Relaxed structures: I4/mmm ZrH2(101) on P63/mmc Ti3Al(10-10)

8 cells of ZrH2(101) on 3 of Ti3Al(10-10), with [10-1] along [1-210]; the film is strained by +1.4% and −1.1% in the plane and +0.1% along its normal. The learned potential PET-MAD placed the film on the substrate, for up to three pairs of terminations. DFT then relaxed up to 6 Å on each side of the interface, with the rest of the substrate held and the rest of the film rigid, and the same atoms of each slab alone.

The interface (18 Al, 64 H, 54 Ti and 32 Zr atoms), relaxed in r2SCAN+rVV10:
168
Lattice="0 5.7405 0 -13.8713 0 0 0 0 38.4" pbc="T T F"
Ti -10.407 1.369 6.942
Ti -5.784 1.369 6.942
Ti -1.16 1.369 6.942
Ti -10.407 4.375 6.939
Ti -5.783 4.375 6.939
Ti -1.16 4.375 6.939
Al -12.718 2.872 7.6
Al -8.095 2.872 7.6
Al -3.471 2.872 7.6
Ti -12.717 0.001 7.725
Ti -8.093 0.001 7.725
Ti -3.469 0.001 7.725
Ti -10.405 2.871 9.241
Ti -5.781 2.871 9.241
Ti -1.157 2.871 9.241
Al -10.407 0.002 9.334
Al -5.783 0.002 9.334
Al -1.159 0.002 9.334
Ti -12.717 1.414 10.098
Ti -8.093 1.414 10.098
Ti -3.469 1.414 10.098
Ti -12.718 4.33 10.099
Ti -8.094 4.33 10.099
Ti -3.47 4.33 10.099
Ti -10.403 1.405 11.796
Ti -5.78 1.405 11.796
Ti -1.156 1.405 11.796
Ti -10.403 4.335 11.796
Ti -5.78 4.335 11.796
Ti -1.156 4.335 11.796
Al -12.715 0 12.608
Al -8.092 0 12.608
Al -3.468 0 12.608
Ti -12.715 2.87 12.642
Ti -8.092 2.87 12.642
Ti -3.468 2.87 12.642
Ti -10.403 0 14.23
Ti -5.78 0 14.23
Ti -1.156 0 14.23
Al -10.403 2.87 14.265
Al -5.78 2.87 14.265
Al -1.156 2.87 14.265
Ti -12.715 1.465 15.076
Ti -8.092 1.465 15.076
Ti -3.468 1.465 15.076
Ti -12.715 4.276 15.076
Ti -8.092 4.276 15.076
Ti -3.468 4.276 15.076
Ti -10.407 1.476 16.78
Ti -5.775 1.476 16.78
Ti -1.155 1.469 16.786
Ti -10.401 4.273 16.779
Ti -5.782 4.273 16.779
Ti -1.156 4.267 16.78
Ti -8.091 0.034 17.479
Al -12.687 2.87 17.558
Al -8.091 2.879 17.553
Al -3.495 2.87 17.559
Ti -12.753 5.737 17.598
Ti -3.429 5.736 17.599
Ti -1.155 2.865 19.108
Al -10.41 5.734 19.122
Al -5.772 5.735 19.122
Ti -10.336 2.846 19.361
Ti -5.847 2.848 19.361
Al -1.155 5.728 19.515
Ti -8.091 1.339 19.908
Ti -12.669 1.47 19.947
Ti -3.513 1.47 19.946
Ti -12.617 4.267 19.944
Ti -3.565 4.266 19.945
Ti -8.091 4.432 19.877
H -9.662 1.919 21.254
H -6.522 1.919 21.254
H -11.727 4.684 21.622
H -4.457 4.685 21.622
H -13.23 1.788 21.721
H -2.954 1.788 21.721
H -8.092 4.74 21.702
H -1.157 4.757 21.904
Zr -1.157 2.824 22.02
Zr -9.905 5.707 22.033
Zr -6.279 5.707 22.034
Zr -11.549 2.796 22.345
Zr -8.092 2.806 22.314
Zr -4.636 2.796 22.345
Zr -13.348 5.637 22.434
Zr -2.837 5.636 22.435
H -8.091 0.805 22.947
H -11.551 0.814 23.016
H -4.633 0.815 23.016
H -1.157 0.929 23.015
H -13.299 3.636 23.037
H -2.885 3.635 23.037
H -9.825 3.759 22.979
H -6.359 3.759 22.979
H -1.154 2.685 24.349
H -9.816 5.568 24.285
H -6.363 5.568 24.285
H -11.548 2.685 24.437
H -8.089 2.711 24.385
H -4.631 2.685 24.436
H -13.28 5.553 24.487
H -2.899 5.553 24.488
Zr -8.089 0.743 25.004
Zr -11.518 0.728 25.085
Zr -4.66 0.728 25.085
Zr -1.154 0.774 25.123
Zr -13.303 3.582 25.088
Zr -9.824 3.644 25.072
Zr -6.355 3.643 25.072
Zr -2.877 3.581 25.088
H -13.263 1.621 25.785
H -9.796 1.648 25.766
H -6.381 1.647 25.766
H -2.914 1.621 25.785
H -11.56 4.497 25.779
H -8.088 4.523 25.76
H -4.617 4.497 25.779
H -1.153 4.509 25.774
H -11.55 0.517 27.164
H -8.082 0.517 27.164
H -4.615 0.517 27.164
H -1.147 0.517 27.164
H -13.284 3.387 27.164
H -9.816 3.387 27.164
H -6.349 3.387 27.164
H -2.881 3.387 27.164
Zr -13.284 1.42 27.844
Zr -9.816 1.42 27.844
Zr -6.348 1.42 27.844
Zr -2.88 1.42 27.844
Zr -11.55 4.29 27.844
Zr -8.082 4.29 27.844
Zr -4.614 4.29 27.844
Zr -1.146 4.29 27.844
H -11.547 2.311 28.6
H -8.08 2.311 28.6
H -4.612 2.311 28.6
H -1.144 2.311 28.6
H -13.281 5.181 28.6
H -9.813 5.181 28.6
H -6.346 5.181 28.6
H -2.878 5.181 28.6
H -13.274 1.171 29.971
H -9.806 1.171 29.971
H -6.338 1.171 29.971
H -2.87 1.171 29.971
H -11.54 4.041 29.971
H -8.072 4.041 29.971
H -4.604 4.041 29.971
H -1.137 4.041 29.971
Zr -11.538 2.062 30.63
Zr -8.07 2.062 30.63
Zr -4.603 2.062 30.63
Zr -1.135 2.062 30.63
Zr -13.272 4.932 30.63
Zr -9.804 4.932 30.63
Zr -6.336 4.932 30.63
Zr -2.869 4.932 30.63
H -11.536 0.126 31.488
H -8.068 0.126 31.488
H -4.6 0.126 31.488
H -1.132 0.126 31.488
H -13.27 2.996 31.488
H -9.802 2.996 31.488
H -6.334 2.996 31.488
H -2.866 2.996 31.488

The strained slab of I4/mmm ZrH2(101) alone (64 H and 32 Zr atoms), relaxed in r2SCAN+rVV10:
96
Lattice="0 5.7405 0 -13.8713 0 0 0 0 23.04" pbc="T T F"
H -13.379 2.26 6.548
H -9.911 2.261 6.548
H -6.443 2.261 6.549
H -2.975 2.261 6.548
H -11.645 5.131 6.548
H -8.177 5.131 6.548
H -4.709 5.131 6.549
H -1.241 5.131 6.548
Zr -13.379 0.334 7.403
Zr -9.912 0.334 7.404
Zr -6.444 0.335 7.404
Zr -2.975 0.335 7.404
Zr -11.645 3.204 7.403
Zr -8.178 3.205 7.404
Zr -4.71 3.205 7.404
Zr -1.242 3.205 7.404
H -11.641 1.218 8.025
H -8.173 1.219 8.025
H -4.705 1.219 8.025
H -1.237 1.218 8.025
H -13.375 4.089 8.025
H -9.907 4.089 8.025
H -6.439 4.089 8.025
H -2.971 4.089 8.025
H -13.333 0.05 9.409
H -9.865 0.05 9.409
H -6.397 0.05 9.409
H -2.929 0.05 9.409
H -11.599 2.92 9.409
H -8.131 2.92 9.409
H -4.663 2.92 9.409
H -1.195 2.92 9.409
Zr -11.592 0.924 10.144
Zr -8.124 0.923 10.144
Zr -4.656 0.923 10.143
Zr -1.188 0.924 10.144
Zr -13.326 3.794 10.144
Zr -9.858 3.794 10.144
Zr -6.39 3.794 10.143
Zr -2.922 3.794 10.143
H -13.324 1.813 10.826
H -9.856 1.813 10.826
H -6.389 1.812 10.826
H -2.921 1.812 10.826
H -11.59 4.683 10.826
H -8.123 4.683 10.826
H -4.655 4.683 10.826
H -1.187 4.683 10.826
H -11.553 0.626 12.198
H -8.085 0.626 12.198
H -4.617 0.626 12.198
H -1.15 0.626 12.198
H -13.287 3.496 12.198
H -9.819 3.496 12.198
H -6.352 3.496 12.198
H -2.884 3.496 12.198
Zr -13.287 1.528 12.878
Zr -9.819 1.528 12.878
Zr -6.351 1.528 12.878
Zr -2.883 1.528 12.878
Zr -11.553 4.399 12.878
Zr -8.085 4.399 12.878
Zr -4.617 4.399 12.878
Zr -1.149 4.399 12.878
H -11.55 2.419 13.635
H -8.082 2.419 13.635
H -4.615 2.419 13.635
H -1.147 2.419 13.635
H -13.284 5.29 13.635
H -9.816 5.29 13.635
H -6.349 5.29 13.635
H -2.881 5.29 13.635
H -13.277 1.279 15.006
H -9.809 1.279 15.006
H -6.341 1.279 15.006
H -2.873 1.279 15.006
H -11.543 4.15 15.006
H -8.075 4.15 15.006
H -4.607 4.15 15.006
H -1.139 4.15 15.006
Zr -11.541 2.17 15.665
Zr -8.073 2.17 15.665
Zr -4.605 2.17 15.665
Zr -1.137 2.17 15.665
Zr -13.275 5.04 15.665
Zr -9.807 5.04 15.665
Zr -6.339 5.04 15.665
Zr -2.872 5.04 15.665
H -11.539 0.234 16.523
H -8.071 0.234 16.523
H -4.603 0.234 16.523
H -1.135 0.234 16.523
H -13.273 3.104 16.523
H -9.805 3.104 16.523
H -6.337 3.104 16.523
H -2.869 3.104 16.523

The interface (18 Al, 64 H, 54 Ti and 32 Zr atoms), relaxed in r2SCAN+rVV10:
168
Lattice="0 5.7405 0 -13.8713 0 0 0 0 38.4" pbc="T T F"
Ti -10.404 0.005 6.847
Ti -5.781 0.005 6.847
Ti -1.157 0.005 6.847
Al -10.405 2.874 6.885
Al -5.782 2.874 6.885
Al -1.158 2.874 6.885
Ti -12.717 1.465 7.7
Ti -8.093 1.465 7.7
Ti -3.47 1.465 7.7
Ti -12.71 4.28 7.7
Ti -8.086 4.28 7.7
Ti -3.463 4.28 7.7
Ti -10.406 1.438 9.336
Ti -5.782 1.438 9.336
Ti -1.159 1.438 9.336
Ti -10.403 4.302 9.338
Ti -5.779 4.302 9.338
Ti -1.155 4.302 9.338
Ti -12.715 0.003 10.194
Ti -8.092 0.003 10.194
Ti -3.468 0.003 10.194
Al -12.72 2.872 10.169
Al -8.096 2.872 10.169
Al -3.472 2.872 10.169
Al -10.403 0 11.814
Al -5.78 0 11.814
Al -1.156 0 11.814
Ti -10.403 2.87 11.78
Ti -5.78 2.87 11.78
Ti -1.156 2.87 11.78
Ti -12.715 1.405 12.625
Ti -8.092 1.405 12.625
Ti -3.468 1.405 12.625
Ti -12.715 4.335 12.625
Ti -8.092 4.335 12.625
Ti -3.468 4.335 12.625
Ti -10.403 1.405 14.317
Ti -5.78 1.405 14.317
Ti -1.156 1.405 14.317
Ti -10.403 4.335 14.317
Ti -5.78 4.335 14.317
Ti -1.156 4.335 14.317
Al -12.715 0 15.128
Al -8.092 0 15.128
Al -3.468 0 15.128
Ti -12.715 2.87 15.163
Ti -8.092 2.87 15.163
Ti -3.468 2.87 15.163
Ti -5.78 5.671 16.737
Ti -10.402 0.03 16.757
Ti -1.157 0.03 16.757
Al -10.396 2.878 16.788
Al -5.78 2.872 16.779
Al -1.163 2.878 16.788
Ti -12.715 1.475 17.491
Ti -8.01 1.474 17.603
Ti -3.55 1.474 17.603
Ti -12.716 4.255 17.617
Ti -8.159 4.282 17.594
Ti -3.401 4.282 17.595
Ti -10.392 1.38 19.108
Ti -1.168 1.38 19.107
Ti -5.78 4.334 19.078
Ti -10.49 4.218 19.622
Ti -1.071 4.218 19.624
Ti -5.78 1.397 19.743
Ti -12.716 0.023 19.934
Ti -8.169 0.018 20.034
Ti -3.391 0.019 20.034
Al -12.716 2.704 19.985
Al -8.078 2.925 20.054
Al -3.482 2.925 20.054
H -5.781 0.688 21.602
H -10.903 3.512 21.595
H -0.66 3.512 21.597
H -9.065 0.475 21.702
H -2.498 0.475 21.703
H -12.717 0.437 21.771
H -7.556 3.363 21.888
H -4.006 3.363 21.889
Zr -10.942 1.461 22.114
Zr -0.621 1.46 22.113
Zr -5.782 4.361 22.068
Zr -12.717 4.265 22.402
Zr -7.454 1.464 22.508
Zr -4.109 1.464 22.508
Zr -9.214 4.342 22.466
Zr -2.349 4.342 22.467
H -12.717 2.284 23.005
H -9.268 2.347 23.078
H -2.294 2.347 23.079
H -5.782 2.473 23.128
H -7.436 5.22 23.125
H -4.127 5.22 23.125
H -10.989 5.273 23.08
H -0.573 5.273 23.08
H -10.992 1.355 24.375
H -0.567 1.355 24.374
H -5.779 4.224 24.432
H -12.715 4.233 24.48
H -9.254 4.216 24.538
H -2.305 4.216 24.539
H -7.505 1.342 24.571
H -4.054 1.341 24.571
Zr -12.715 2.263 25.105
Zr -9.281 2.256 25.175
Zr -5.779 2.309 25.208
Zr -2.277 2.256 25.174
Zr -7.493 5.119 25.177
Zr -4.066 5.119 25.177
Zr -10.986 5.174 25.167
Zr -0.572 5.174 25.167
H -12.714 0.312 25.853
H -9.24 0.289 25.874
H -5.779 0.308 25.872
H -2.317 0.289 25.874
H -11.002 3.174 25.86
H -7.54 3.153 25.875
H -4.016 3.153 25.876
H -0.554 3.174 25.86
H -12.708 2.057 27.257
H -9.241 2.057 27.257
H -5.773 2.057 27.257
H -2.305 2.057 27.257
H -10.975 4.928 27.257
H -7.507 4.928 27.257
H -4.039 4.928 27.257
H -0.571 4.928 27.257
Zr -12.708 0.09 27.937
Zr -9.24 0.09 27.937
Zr -5.772 0.09 27.937
Zr -2.304 0.09 27.937
Zr -10.974 2.96 27.937
Zr -7.506 2.96 27.937
Zr -4.038 2.96 27.937
Zr -0.571 2.96 27.937
H -10.972 0.981 28.693
H -7.504 0.981 28.693
H -4.036 0.981 28.693
H -0.568 0.981 28.693
H -12.706 3.851 28.693
H -9.238 3.851 28.693
H -5.77 3.851 28.693
H -2.302 3.851 28.693
H -10.964 2.711 30.064
H -7.496 2.711 30.064
H -4.029 2.711 30.064
H -0.561 2.711 30.064
H -12.698 5.581 30.064
H -9.23 5.581 30.064
H -5.762 5.581 30.064
H -2.295 5.581 30.064
Zr -10.962 0.732 30.723
Zr -7.495 0.732 30.723
Zr -4.027 0.732 30.723
Zr -0.559 0.732 30.723
Zr -12.696 3.602 30.723
Zr -9.228 3.602 30.723
Zr -5.761 3.602 30.723
Zr -2.293 3.602 30.723
H -12.694 1.666 31.581
H -9.226 1.666 31.581
H -5.758 1.666 31.581
H -2.29 1.666 31.581
H -10.96 4.536 31.581
H -7.492 4.536 31.581
H -4.024 4.536 31.581
H -0.556 4.536 31.581
